Relaxed point defects in La2Zn2SbAsO2 (Pmma)

Each is one defect in a periodic cell, named by the atoms that it adds and removes. Nearby atoms may have rearranged, and its site needn't be the most stable one. Unless it was free, the lattice is the bulk crystal's, which may come from another functional.

One interstitial Zn atom (As8La16O16Sb8Zn17, charge +1, atomic moments summing to 0.6 μB), loosely relaxed in r2SCAN:
65
Lattice="11.7619 0 0 0 -11.8101 0 5.8809 -5.9051 -9.3566" pbc="T T T"
O 8.812 -13.317 -9.349
O 11.824 -13.313 -9.328
O 8.827 -10.264 -9.307
O 11.815 -10.267 -9.307
La 16.197 -14.731 -8.28
La 7.39 -5.892 -8.25
La 13.244 -5.894 -8.251
La 10.313 -14.789 -8.188
La 7.349 -11.789 -8.197
La 13.285 -11.786 -8.19
La 10.319 -8.799 -8.159
La 16.202 -8.847 -8.247
Sb 4.43 -5.87 -6.486
As 7.505 -14.635 -6.409
As 13.121 -14.64 -6.417
Sb 4.437 -11.816 -6.424
Sb 10.312 -11.762 -6.363
As 7.379 -8.857 -6.321
As 13.28 -8.851 -6.314
Sb 10.311 -5.908 -6.342
Zn 6.12 -4.207 -5.027
Zn 14.485 -4.189 -5.005
Zn 5.951 -13.333 -4.773
Zn 14.683 -13.331 -4.794
Zn 5.927 -10.308 -4.754
Zn 14.747 -7.595 -4.756
Zn 8.896 -13.331 -4.689
Zn 11.734 -13.336 -4.682
Zn 14.729 -10.311 -4.727
Zn 8.845 -10.225 -4.702
Zn 11.799 -10.22 -4.726
Zn 5.934 -7.595 -4.742
Zn 8.849 -7.478 -4.696
Zn 11.813 -7.478 -4.685
Zn 8.859 -4.3 -4.72
Zn 11.747 -4.293 -4.738
Zn 4.409 -5.585 -3.812
As 4.436 -2.992 -3.316
As 4.455 -8.942 -3.166
Sb 7.382 -11.819 -3.06
Sb 13.262 -11.819 -3.066
As 10.331 -8.844 -3.121
Sb 7.304 -5.868 -3.12
Sb 13.335 -5.856 -3.123
As 10.309 -2.963 -3.117
La 10.321 -5.879 -1.27
La 4.443 -11.796 -1.245
La 10.322 -11.792 -1.225
La 1.512 -8.833 -1.221
La 7.366 -8.831 -1.221
La 1.509 -2.946 -1.207
La 7.375 -2.946 -1.204
La 4.443 -5.899 -0.95
O 2.978 -10.325 -0.064
O 5.899 -10.326 -0.062
O 8.841 -10.302 -0.058
O 11.797 -10.305 -0.064
O 8.851 -7.355 -0.082
O 11.784 -7.356 -0.084
O 8.859 -4.41 -0.058
O 11.783 -4.413 -0.067
O 0.037 -1.47 -0.056
O 2.979 -1.469 -0.055
O 5.899 -1.468 -0.051
O 8.842 -1.476 -0.056

O in place of one La atom (As8La15O17Sb8Zn16, charge -1), relaxed in r2SCAN:
64
Lattice="11.7619 0 0 0 -11.8101 0 5.8809 -5.9051 -9.3566" pbc="T T T"
O 11.788 -16.229 -9.264
O 14.688 -16.226 -9.283
O 11.791 -7.397 -9.266
O 14.684 -7.399 -9.282
La 10.238 -14.752 -8.198
La 16.238 -14.754 -8.207
La 7.354 -11.816 -8.157
La 13.239 -11.815 -8.212
La 10.239 -8.885 -8.202
La 16.238 -8.871 -8.198
La 13.243 -5.908 -8.182
O 7.328 -5.866 -7.246
Sb 5.389 -5.877 -6.695
Sb 9.272 -5.937 -6.721
As 13.235 -14.983 -6.266
Sb 4.284 -11.814 -6.262
Sb 10.436 -11.809 -6.254
As 13.232 -8.633 -6.256
As 7.38 -14.471 -6.174
As 7.333 -9.132 -6.195
Zn 8.807 -7.614 -4.754
Zn 3.145 -7.368 -4.786
Zn 11.549 -4.482 -4.82
Zn 14.638 -13.446 -4.678
Zn 11.836 -10.154 -4.673
Zn 5.904 -7.594 -4.714
Zn 11.608 -7.366 -4.743
Zn 3.062 -4.401 -4.717
Zn 5.904 -4.187 -4.749
Zn 8.819 -4.208 -4.701
Zn 11.831 -13.474 -4.632
Zn 5.857 -13.258 -4.558
Zn 8.872 -13.256 -4.584
Zn 5.868 -10.365 -4.601
Zn 8.849 -10.354 -4.573
Zn 14.664 -10.149 -4.629
Sb 13.252 -5.919 -3.185
Sb 13.242 -11.802 -3.054
As 4.424 -8.809 -3.117
As 10.301 -8.793 -3.135
Sb 7.362 -5.899 -3.137
As 4.403 -3.004 -3.129
As 10.325 -3.011 -3.117
Sb 7.357 -11.806 -2.86
La 1.48 -8.874 -1.194
La 4.408 -5.912 -1.178
La 10.312 -5.907 -1.18
La 1.476 -2.942 -1.195
La 4.318 -11.813 -1.073
La 10.397 -11.819 -1.084
La 7.358 -8.878 -1.124
La 7.36 -2.939 -1.122
O 3.112 -10.101 -0.23
O 11.599 -10.103 -0.242
O 3.109 -1.714 -0.226
O 11.609 -1.705 -0.217
O 5.89 -7.376 -0.008
O 8.822 -7.379 -0.009
O 0.008 -7.326 -0.004
O 2.943 -7.329 0
O 0.006 -4.488 -0.005
O 2.95 -4.489 -0.003
O 5.889 -4.443 -0.01
O 8.827 -4.436 -0.007

O in place of one La atom (As8La15O17Sb8Zn16, charge -3), loosely relaxed in r2SCAN:
64
Lattice="11.7619 0 0 0 -11.8101 0 5.8809 -5.9051 -9.3566" pbc="T T T"
O 11.764 -16.17 -9.355
O 5.927 -16.187 -9.325
O 8.826 -16.177 -9.319
O 14.772 -16.182 -9.307
O 5.943 -13.294 -9.303
O 8.838 -13.295 -9.33
O 11.814 -13.281 -9.349
O 14.772 -13.321 -9.269
O 5.949 -7.334 -9.333
O 8.804 -7.329 -9.331
O 14.874 -10.464 -9.195
O 11.634 -7.211 -9.235
O 14.894 -7.215 -9.199
O 11.674 -10.447 -9.132
La 10.347 -14.712 -8.179
La 7.425 -11.756 -8.2
La 13.27 -11.717 -8.159
La 10.41 -8.825 -8.213
La 16.13 -8.843 -8.217
La 13.255 -5.981 -8.231
La 16.209 -14.747 -8.117
La 7.384 -5.884 -8.144
As 7.328 -9.003 -6.388
As 13.18 -14.755 -6.301
Sb 4.511 -11.774 -6.306
Sb 10.371 -5.8 -6.348
Sb 10.254 -11.828 -6.25
As 13.251 -8.84 -6.246
Sb 4.508 -5.86 -6.215
As 7.346 -14.839 -6.007
Zn 8.854 -7.566 -5.11
Zn 14.54 -13.207 -4.823
Zn 6.025 -7.554 -4.751
Zn 2.995 -10.209 -4.674
Zn 11.671 -10.125 -4.685
Zn 2.984 -7.451 -4.697
Zn 11.803 -7.393 -4.707
Zn 14.637 -4.232 -4.663
Zn 11.744 -13.366 -4.63
Zn 5.963 -10.282 -4.574
Zn 8.75 -10.283 -4.607
Zn 11.769 -4.27 -4.59
Zn 8.835 -13.402 -4.522
Zn 5.87 -13.276 -4.513
Zn 8.922 -4.368 -4.513
Zn 5.586 -4.07 -4.546
As 10.151 -8.652 -3.191
Sb 13.156 -11.654 -3.069
As 4.481 -8.821 -3.115
Sb 7.62 -6.157 -3.075
As 4.095 -2.625 -3.118
Sb 13.275 -5.899 -3.023
As 10.38 -2.915 -2.986
Sb 7.392 -11.832 -2.878
O 5.947 -5.038 -2.925
La 4.44 -11.784 -1.151
La 4.532 -5.798 -1.193
La 1.499 -2.889 -1.169
La 10.311 -11.802 -1.127
La 1.515 -8.817 -1.146
La 7.41 -8.847 -1.097
La 10.326 -5.865 -1.098
O 0.075 -4.397 -0.004
O 2.96 -4.365 -0.029

O in place of one La atom (As8La15O17Sb8Zn16, charge -5), loosely relaxed in r2SCAN:
64
Lattice="11.7619 0 0 0 -11.8101 0 5.8809 -5.9051 -9.3566" pbc="T T T"
O 11.83 -16.16 -9.322
O 14.677 -16.169 -9.288
O 14.706 -13.255 -9.336
O 5.863 -13.194 -9.317
O 8.86 -13.229 -9.328
O 14.712 -10.289 -9.301
O 14.692 -7.355 -9.269
O 11.839 -7.321 -9.337
La 7.453 -11.56 -8.291
La 10.108 -8.854 -8.337
La 10.268 -14.715 -8.178
La 13.223 -11.755 -8.189
O 7.898 -9.276 -8.172
La 16.278 -8.803 -8.185
La 16.223 -14.707 -8.148
La 13.222 -5.883 -8.142
Sb 10.13 -5.943 -6.49
As 7.366 -14.616 -6.365
As 13.176 -14.723 -6.27
Sb 4.426 -11.705 -6.262
Sb 10.271 -11.688 -6.307
As 13.223 -8.794 -6.284
Sb 4.498 -5.899 -6.35
As 7.09 -8.828 -5.861
Zn 8.757 -4.309 -4.873
Zn 11.689 -7.356 -4.771
Zn 11.668 -4.404 -4.817
Zn 5.952 -4.27 -4.833
Zn 11.715 -13.372 -4.665
Zn 14.707 -13.366 -4.717
Zn 5.947 -13.305 -4.697
Zn 8.782 -13.299 -4.741
Zn 11.765 -10.152 -4.685
Zn 14.645 -10.163 -4.673
Zn 8.769 -7.429 -4.677
Zn 14.685 -7.385 -4.738
Zn 14.71 -4.345 -4.742
Zn 8.735 -10.185 -4.546
Zn 5.775 -10.204 -4.33
Zn 5.772 -7.435 -4.343
As 10.203 -2.979 -3.217
As 4.492 -2.941 -3.236
Sb 13.205 -11.79 -3.057
As 10.323 -8.786 -3.1
Sb 13.176 -5.86 -3.09
Sb 7.405 -5.766 -3.025
Sb 7.384 -11.838 -2.902
As 4.183 -8.809 -2.937
La 4.498 -5.976 -1.341
La 4.395 -11.695 -1.156
La 10.3 -5.891 -1.194
La 10.37 -11.746 -1.062
La 7.394 -8.841 -1.149
La 1.492 -2.866 -1.117
La 7.363 -2.896 -1.097
La 1.484 -8.858 -1.043
O 3.085 -4.592 -0.567
O 3.209 -1.563 -0.449
O 11.584 -1.583 -0.182
O 3.102 -10.133 -0.081
O 11.6 -10.121 -0.083
O 11.656 -4.444 -0.136
O 5.94 -7.369 0
O 5.921 -4.417 -0.01

O in place of one La atom (As8La15O17Sb8Zn16, charge -2, atomic moments summing to 0.5 μB), loosely relaxed in r2SCAN:
64
Lattice="11.7619 0 0 0 -11.8101 0 5.8809 -5.9051 -9.3566" pbc="T T T"
O 14.713 -10.342 -9.354
O 11.786 -16.226 -9.263
O 14.681 -16.223 -9.283
O 11.766 -13.284 -9.339
O 8.823 -13.237 -9.335
O 8.827 -10.393 -9.341
O 11.767 -10.346 -9.343
O 11.794 -7.4 -9.267
O 14.68 -7.4 -9.281
La 10.232 -14.764 -8.182
La 16.233 -14.753 -8.198
La 13.241 -11.815 -8.196
La 10.237 -8.873 -8.185
La 16.235 -8.867 -8.194
La 13.233 -5.908 -8.154
La 7.35 -11.816 -8.141
O 7.305 -5.897 -7.231
Sb 5.338 -5.872 -6.708
Sb 9.308 -5.935 -6.71
As 13.264 -14.961 -6.275
Sb 4.29 -11.805 -6.254
As 13.249 -8.645 -6.273
As 7.354 -14.469 -6.158
Sb 10.429 -11.811 -6.229
As 7.339 -9.129 -6.174
Zn 3.189 -7.302 -4.87
Zn 11.546 -4.565 -4.934
Zn 11.599 -7.271 -4.843
Zn 3.081 -4.452 -4.765
Zn 14.643 -13.459 -4.678
Zn 11.838 -10.109 -4.681
Zn 5.921 -7.579 -4.713
Zn 8.787 -7.576 -4.737
Zn 5.91 -4.226 -4.739
Zn 8.783 -4.234 -4.728
Zn 11.836 -13.509 -4.634
Zn 8.864 -13.274 -4.562
Zn 5.873 -10.369 -4.584
Zn 14.655 -10.122 -4.643
Zn 5.849 -13.268 -4.541
Zn 8.855 -10.333 -4.534
As 10.329 -8.752 -3.155
Sb 13.288 -5.933 -3.179
As 10.334 -3.064 -3.157
Sb 13.237 -11.799 -3.063
As 4.423 -8.801 -3.134
Sb 7.345 -5.9 -3.094
As 4.401 -3.018 -3.134
Sb 7.362 -11.812 -2.842
La 1.482 -8.87 -1.194
La 4.403 -5.912 -1.162
La 10.316 -5.905 -1.18
La 1.478 -2.948 -1.201
La 4.318 -11.815 -1.069
La 10.394 -11.813 -1.075
La 7.35 -8.878 -1.114
La 7.356 -2.938 -1.111
O 3.114 -10.1 -0.231
O 11.594 -10.093 -0.243
O 3.113 -1.722 -0.234
O 11.602 -1.713 -0.232
O 8.824 -7.377 -0.004
O 0.01 -7.322 0.001
O 0.009 -4.488 0.001

O in place of one La atom (As8La15O17Sb8Zn16, charge -4, atomic moments summing to 0.6 μB), relaxed in r2SCAN:
64
Lattice="11.7619 0 0 0 -11.8101 0 5.8809 -5.9051 -9.3566" pbc="T T T"
O 11.814 -16.167 -9.335
O 14.669 -16.173 -9.32
O 17.626 -13.213 -9.34
O 14.696 -10.296 -9.33
O 14.677 -7.365 -9.294
O 11.817 -7.345 -9.33
La 10.162 -8.862 -8.272
La 10.268 -14.72 -8.192
La 16.204 -14.72 -8.175
La 13.215 -11.771 -8.198
La 7.41 -11.681 -8.245
La 16.226 -8.82 -8.186
La 13.221 -5.871 -8.159
O 7.822 -9.327 -7.791
Sb 10.172 -5.899 -6.467
As 7.358 -14.594 -6.35
Sb 4.469 -5.881 -6.385
As 13.192 -14.698 -6.271
Sb 4.4 -11.722 -6.288
Sb 10.263 -11.703 -6.292
As 13.208 -8.787 -6.286
As 7.248 -8.758 -6.005
Zn 5.943 -4.268 -4.858
Zn 8.761 -4.282 -4.865
Zn 11.706 -7.353 -4.76
Zn 11.707 -4.379 -4.802
Zn 2.954 -13.373 -4.691
Zn 11.718 -13.365 -4.654
Zn 5.929 -13.296 -4.687
Zn 8.796 -13.314 -4.697
Zn 11.775 -10.163 -4.686
Zn 14.641 -10.166 -4.678
Zn 8.855 -7.397 -4.662
Zn 14.681 -7.379 -4.747
Zn 14.7 -4.339 -4.748
Zn 5.853 -10.204 -4.526
Zn 8.76 -10.162 -4.545
Zn 5.749 -7.349 -4.466
As 4.488 -2.964 -3.214
As 10.225 -2.993 -3.195
As 10.349 -8.786 -3.096
Sb 13.204 -5.867 -3.073
Sb 13.226 -11.793 -3.047
As 4.284 -8.815 -3.037
Sb 7.389 -5.78 -3.048
Sb 7.367 -11.812 -2.931
La 4.447 -5.929 -1.303
La 7.369 -8.84 -1.186
La 10.3 -5.886 -1.197
La 10.365 -11.765 -1.081
La 4.369 -11.743 -1.139
La 1.476 -8.873 -1.106
La 1.468 -2.87 -1.106
La 7.352 -2.896 -1.131
O 3.04 -4.519 -0.345
O 3.152 -1.598 -0.318
O 11.587 -1.607 -0.155
O 3.103 -10.126 -0.126
O 11.6 -10.126 -0.122
O 11.691 -4.455 -0.093
O 5.912 -7.356 -0.027
O 2.969 -7.322 -0.006
O 8.808 -7.35 -0.008
O 5.9 -4.416 -0.02

O in place of one Zn atom (As8La16O17Sb8Zn15, charge -2), loosely relaxed in r2SCAN:
64
Lattice="11.7619 0 0 0 -11.8101 0 5.8809 -5.9051 -9.3566" pbc="T T T"
O 14.751 -13.342 -9.355
O 8.807 -7.375 -9.294
O 11.808 -10.364 -9.226
La 16.232 -14.807 -8.203
La 10.289 -14.742 -8.228
La 7.402 -11.837 -8.245
La 13.263 -11.838 -8.194
La 16.148 -8.838 -8.226
La 13.269 -5.948 -8.229
La 10.307 -8.862 -8.148
La 7.333 -5.886 -8.136
As 13.125 -14.812 -6.385
Sb 4.473 -11.75 -6.427
Sb 10.297 -11.814 -6.364
As 7.289 -14.722 -6.317
As 7.35 -8.867 -6.26
As 13.245 -8.864 -6.296
Sb 10.305 -5.907 -6.333
Sb 4.411 -5.807 -6.277
Zn 14.582 -13.296 -5.141
Zn 5.765 -13.497 -4.754
Zn 8.763 -13.405 -4.774
Zn 14.732 -7.439 -4.759
Zn 11.684 -13.423 -4.708
Zn 8.819 -10.298 -4.678
Zn 11.851 -10.321 -4.743
Zn 2.983 -10.205 -4.723
Zn 5.893 -10.213 -4.664
Zn 8.941 -7.584 -4.678
Zn 11.81 -7.489 -4.677
Zn 5.888 -7.349 -4.679
Zn 8.595 -4.345 -4.74
Zn 11.725 -4.35 -4.665
Zn 14.723 -4.202 -4.725
Sb 13.37 -11.948 -3.153
Sb 7.321 -11.854 -3.065
As 10.434 -9.006 -3.138
As 4.404 -8.857 -3.122
Sb 7.521 -6.056 -3.079
Sb 13.273 -5.873 -3.062
As 10.247 -2.967 -3.146
As 4.145 -2.663 -3.084
O 5.383 -3.963 -2.534
La 4.535 -5.833 -1.276
La 7.283 -3.07 -1.278
La 4.419 -11.82 -1.151
La 10.308 -11.838 -1.234
La 1.511 -8.866 -1.238
La 7.386 -8.865 -1.202
La 10.31 -5.921 -1.201
La 1.489 -2.942 -1.15
O 11.793 -10.35 -0.071
O 0.038 -7.417 -0.057
O 2.952 -7.405 -0.063
O 8.841 -1.487 -0.059
O 2.933 -10.328 -0.014
O 5.898 -10.339 -0.025
O 8.859 -10.35 -0.046
O 5.919 -7.407 -0.041
O 2.995 -4.398 -0.037
O 8.841 -4.441 -0.037
O 11.771 -4.429 -0.043
O 5.877 -1.532 -0.035
O 11.766 -1.464 -0.011

O in place of one Zn atom (As8La16O17Sb8Zn15, charge -4), loosely relaxed in r2SCAN:
64
Lattice="11.7619 0 0 0 -11.8101 0 5.8809 -5.9051 -9.3566" pbc="T T T"
O 11.717 -16.234 -9.339
O 14.705 -16.232 -9.328
O 11.718 -13.303 -9.338
O 14.708 -13.304 -9.33
La 10.237 -14.774 -8.169
La 7.321 -11.836 -8.172
La 13.212 -11.801 -8.196
La 10.245 -8.866 -8.208
La 16.122 -8.867 -8.202
La 7.319 -5.894 -8.179
La 13.207 -5.932 -8.195
La 16.196 -14.774 -8.144
As 7.362 -14.789 -6.543
As 13.263 -14.757 -6.343
Sb 4.386 -11.803 -6.347
Sb 10.243 -11.84 -6.316
As 13.177 -8.873 -6.338
As 7.354 -8.848 -6.324
Sb 4.399 -5.907 -6.339
Sb 10.266 -5.907 -6.328
Zn 14.685 -7.484 -4.773
Zn 11.814 -4.338 -4.768
Zn 2.975 -13.36 -4.713
Zn 11.794 -13.4 -4.728
Zn 5.862 -10.262 -4.739
Zn 11.741 -10.254 -4.736
Zn 8.806 -10.204 -4.662
Zn 14.672 -10.245 -4.733
Zn 8.82 -7.493 -4.683
Zn 11.755 -7.487 -4.718
Zn 5.864 -7.438 -4.718
Zn 2.987 -4.35 -4.7
Zn 5.89 -14.656 -4.627
Zn 8.619 -13.39 -4.566
Zn 8.588 -4.3 -4.531
O 7.463 -2.906 -3.48
As 4.351 -8.859 -3.165
Sb 13.201 -11.779 -3.07
As 10.351 -8.865 -3.127
Sb 13.221 -5.947 -3.077
As 10.471 -2.976 -3.143
Sb 7.321 -11.609 -3.009
Sb 7.333 -6.094 -3.013
As 4.156 -2.944 -3
La 7.304 -2.955 -1.266
La 4.396 -11.819 -1.218
La 10.252 -11.805 -1.211
La 1.451 -8.859 -1.211
La 4.391 -5.909 -1.229
La 10.256 -5.914 -1.216
La 1.425 -2.958 -1.216
La 7.349 -8.858 -1.149
O 2.925 -10.332 -0.057
O 11.737 -10.336 -0.068
O 2.923 -7.391 -0.052
O 11.744 -7.385 -0.053
O 5.814 -4.457 -0.01
O 2.901 -4.441 -0.019
O 8.808 -4.44 -0.036
O 11.731 -4.44 -0.01
O 2.899 -1.482 -0.023
O 5.821 -1.47 -0.013
O 8.804 -1.478 -0.034
O 11.731 -1.484 -0.01

As in place of one O atom (As9La16O15Sb8Zn16, charge -1), relaxed in r2SCAN:
64
Lattice="11.7619 0 0 0 -11.8101 0 5.8809 -5.9051 -9.3566" pbc="T T T"
O 8.84 -10.324 -9.351
O 14.658 -7.444 -9.35
O 14.564 -16.222 -9.342
La 10.299 -14.788 -8.177
La 7.322 -11.817 -8.18
La 13.214 -11.8 -8.184
La 10.307 -8.878 -8.168
La 16.182 -8.881 -8.176
La 13.228 -5.893 -8.186
La 15.965 -14.6 -8.036
La 7.5 -6.102 -8.018
Sb 4.414 -5.912 -6.385
As 7.376 -14.768 -6.281
As 13.211 -14.74 -6.267
Sb 4.406 -11.773 -6.296
Sb 10.293 -11.815 -6.313
As 7.349 -8.871 -6.265
Sb 10.348 -5.906 -6.3
As 13.226 -8.878 -6.23
Zn 5.88 -13.416 -4.699
Zn 8.797 -13.399 -4.711
Zn 14.663 -13.341 -4.663
Zn 5.88 -10.205 -4.69
Zn 8.826 -10.239 -4.667
Zn 8.85 -7.494 -4.691
Zn 2.974 -7.44 -4.723
Zn 5.863 -7.449 -4.69
Zn 2.967 -4.337 -4.72
Zn 5.891 -4.348 -4.74
Zn 8.817 -4.332 -4.679
Zn 11.768 -4.286 -4.691
Zn 11.772 -13.349 -4.641
Zn 11.749 -10.254 -4.646
Zn 2.911 -10.248 -4.632
Zn 11.761 -7.506 -4.637
Sb 7.304 -11.813 -3.062
As 10.265 -8.856 -3.084
As 4.425 -8.847 -3.102
Sb 7.349 -5.907 -3.056
Sb 13.237 -5.856 -3.069
As 4.407 -2.968 -3.134
As 10.285 -2.96 -3.098
Sb 13.227 -11.814 -2.978
La 1.689 -8.684 -1.355
La 10.153 -12.007 -1.321
La 4.413 -11.793 -1.177
La 7.345 -8.883 -1.195
La 4.428 -5.883 -1.187
La 10.318 -5.907 -1.191
La 1.458 -2.966 -1.183
La 7.334 -2.969 -1.191
As 0.015 -10.306 -0.009
O 3.086 -10.314 -0.015
O 5.882 -10.33 -0.009
O 5.883 -7.375 -0.009
O 8.775 -7.351 -0.029
O 2.987 -7.347 0
O 11.76 -7.24 -0.002
O 5.879 -4.42 -0.005
O 8.804 -4.424 -0.007
O 11.759 -4.425 -0.007
O 11.759 -1.621 0
O 2.978 -1.531 -0.006
O 5.88 -1.507 -0.001

As in place of one La atom (As9La15O16Sb8Zn16, charge -2), loosely relaxed in r2SCAN:
64
Lattice="11.7619 0 0 0 -11.8101 0 5.8809 -5.9051 -9.3566" pbc="T T T"
O 5.985 -16.193 -9.353
O 11.725 -16.196 -9.275
O 14.765 -16.19 -9.27
O 11.749 -13.263 -9.298
O 14.717 -13.261 -9.292
O 5.888 -10.416 -9.327
O 8.816 -10.415 -9.32
O 11.768 -10.332 -9.343
O 14.703 -10.327 -9.333
O 11.812 -7.4 -9.31
O 14.675 -7.394 -9.316
As 7.386 -16.993 -8.297
La 10.258 -8.878 -8.181
La 16.214 -8.875 -8.172
La 10.255 -14.752 -8.149
La 16.21 -14.741 -8.123
La 7.348 -11.854 -8.129
La 13.232 -11.781 -8.137
La 13.24 -5.915 -8.148
As 7.372 -14.868 -6.47
Sb 4.546 -5.972 -6.413
Sb 10.191 -5.96 -6.432
As 13.254 -14.81 -6.282
Sb 10.284 -11.846 -6.266
As 13.246 -8.842 -6.261
Sb 4.424 -11.828 -6.245
As 7.35 -9.018 -6.163
Zn 3.059 -4.391 -4.774
Zn 11.669 -4.371 -4.817
Zn 5.949 -4.305 -4.791
Zn 8.775 -4.331 -4.772
Zn 2.948 -13.433 -4.678
Zn 11.761 -13.438 -4.664
Zn 11.768 -10.23 -4.684
Zn 5.906 -7.524 -4.682
Zn 8.795 -7.507 -4.727
Zn 11.738 -7.432 -4.728
Zn 14.736 -7.416 -4.74
Zn 6.098 -13.289 -4.622
Zn 8.612 -13.295 -4.64
Zn 2.924 -10.223 -4.643
Zn 5.87 -10.285 -4.527
Zn 8.833 -10.305 -4.539
As 4.517 -2.964 -3.186
As 10.186 -2.962 -3.19
As 4.348 -8.802 -3.064
As 10.342 -8.81 -3.087
Sb 13.226 -5.823 -3.102
Sb 13.228 -11.836 -3.037
Sb 7.356 -5.915 -3.049
Sb 7.359 -11.644 -2.757
La 1.468 -8.747 -1.322
La 4.415 -5.891 -1.17
La 10.289 -5.889 -1.171
La 1.476 -2.949 -1.154
La 7.362 -2.931 -1.179
La 4.394 -11.883 -1.139
La 10.333 -11.873 -1.122
La 7.36 -8.84 -1.075
O 3.156 -1.723 -0.251
O 11.567 -1.72 -0.238
O 2.856 -10.304 -0.061
O 2.931 -7.409 -0.049
O 11.759 -7.402 -0.036

As in place of one La atom (As9La15O16Sb8Zn16, charge -1, atomic moments summing to 0.6 μB), loosely relaxed in r2SCAN:
64
Lattice="11.7619 0 0 0 -11.8101 0 5.8809 -5.9051 -9.3566" pbc="T T T"
O 6.016 -16.221 -9.323
O 8.703 -16.226 -9.342
O 11.728 -16.21 -9.317
O 14.757 -16.209 -9.315
O 11.766 -13.289 -9.322
O 14.711 -13.288 -9.327
O 5.888 -10.397 -9.329
O 8.826 -10.391 -9.326
O 11.77 -10.336 -9.347
O 14.713 -10.333 -9.343
O 11.808 -7.393 -9.322
O 14.678 -7.394 -9.324
As 7.361 -17.048 -8.36
La 7.354 -11.83 -8.159
La 10.265 -8.864 -8.16
La 16.211 -8.864 -8.157
La 10.297 -14.739 -8.137
La 16.18 -14.734 -8.135
La 13.24 -11.788 -8.148
La 13.239 -5.918 -8.149
Sb 4.509 -5.931 -6.387
Sb 10.217 -5.934 -6.392
As 13.236 -14.779 -6.27
As 7.348 -14.674 -6.269
Sb 4.407 -11.824 -6.29
Sb 10.309 -11.821 -6.295
As 13.227 -8.838 -6.254
As 7.343 -8.951 -6.211
Zn 2.998 -4.388 -4.757
Zn 11.71 -4.386 -4.774
Zn 2.94 -13.406 -4.676
Zn 8.775 -13.322 -4.657
Zn 11.77 -10.23 -4.685
Zn 14.692 -10.232 -4.672
Zn 5.891 -7.498 -4.686
Zn 8.795 -7.498 -4.732
Zn 2.974 -7.445 -4.733
Zn 11.74 -7.429 -4.691
Zn 5.919 -4.321 -4.746
Zn 8.784 -4.345 -4.734
Zn 11.767 -13.418 -4.642
Zn 5.933 -13.333 -4.606
Zn 5.89 -10.28 -4.617
Zn 8.817 -10.279 -4.605
As 10.242 -2.991 -3.155
As 4.391 -8.858 -3.086
As 10.317 -8.849 -3.091
Sb 13.246 -5.856 -3.066
As 4.448 -2.989 -3.142
Sb 13.239 -11.816 -3.026
Sb 7.351 -5.917 -3.045
Sb 7.363 -11.788 -2.906
La 1.48 -8.736 -1.33
La 4.419 -5.888 -1.177
La 10.303 -5.891 -1.183
La 1.477 -2.928 -1.156
La 7.364 -2.947 -1.155
La 4.396 -11.891 -1.147
La 10.329 -11.888 -1.14
La 7.364 -8.862 -1.142
O 3.13 -1.673 -0.195
O 11.591 -1.674 -0.19
O 2.944 -7.424 -0.039
O 11.77 -7.417 -0.035

Sb in place of one O atom (As8La16O15Sb9Zn16, charge -1), loosely relaxed in r2SCAN:
64
Lattice="11.7619 0 0 0 -11.8101 0 5.8809 -5.9051 -9.3566" pbc="T T T"
O 8.85 -10.322 -9.356
O 11.759 -10.325 -9.351
O 14.67 -10.337 -9.351
O 17.622 -7.549 -9.352
O 11.754 -7.429 -9.353
O 14.523 -16.209 -9.282
O 5.873 -13.086 -9.342
O 14.637 -7.472 -9.335
O 8.855 -7.445 -9.348
La 10.295 -14.791 -8.183
La 7.314 -11.829 -8.185
La 13.196 -11.792 -8.162
La 10.304 -8.887 -8.154
La 16.176 -8.902 -8.163
La 13.213 -5.898 -8.175
La 7.521 -6.175 -7.963
La 15.843 -14.557 -7.924
Sb 4.42 -5.893 -6.428
As 7.375 -14.771 -6.292
As 13.17 -14.729 -6.256
Sb 4.4 -11.762 -6.283
Sb 10.281 -11.816 -6.296
As 7.353 -8.882 -6.287
Sb 10.347 -5.907 -6.303
As 13.217 -8.877 -6.2
Zn 2.999 -7.41 -4.754
Zn 5.89 -13.418 -4.705
Zn 8.79 -13.412 -4.712
Zn 14.64 -13.331 -4.651
Zn 5.911 -10.205 -4.716
Zn 8.876 -7.532 -4.691
Zn 5.882 -7.42 -4.745
Zn 5.899 -4.355 -4.745
Zn 8.811 -4.335 -4.686
Zn 11.75 -4.282 -4.696
Zn 14.74 -4.328 -4.748
Zn 11.763 -13.334 -4.612
Zn 2.909 -10.255 -4.626
Zn 11.745 -10.269 -4.622
Zn 8.834 -10.235 -4.646
Zn 11.735 -7.511 -4.627
As 4.476 -8.832 -3.151
Sb 7.292 -11.816 -3.064
Sb 7.366 -5.924 -3.074
Sb 13.245 -5.83 -3.098
As 4.414 -2.974 -3.148
As 10.282 -2.986 -3.094
As 10.273 -8.873 -3.049
Sb 13.232 -11.818 -2.946
La 1.864 -8.595 -1.503
La 10.102 -12.134 -1.368
La 4.416 -11.8 -1.17
La 7.348 -8.89 -1.178
La 4.452 -5.859 -1.197
La 10.322 -5.922 -1.171
La 1.455 -2.976 -1.175
La 7.322 -2.988 -1.188
O 3.134 -10.292 -0.052
Sb 11.787 -10.227 -0.077
O 5.883 -10.338 -0.005
O 5.884 -7.365 -0.006
O 3.016 -7.326 -0.023
O 8.755 -7.347 -0.001
O 11.756 -4.416 -0.002
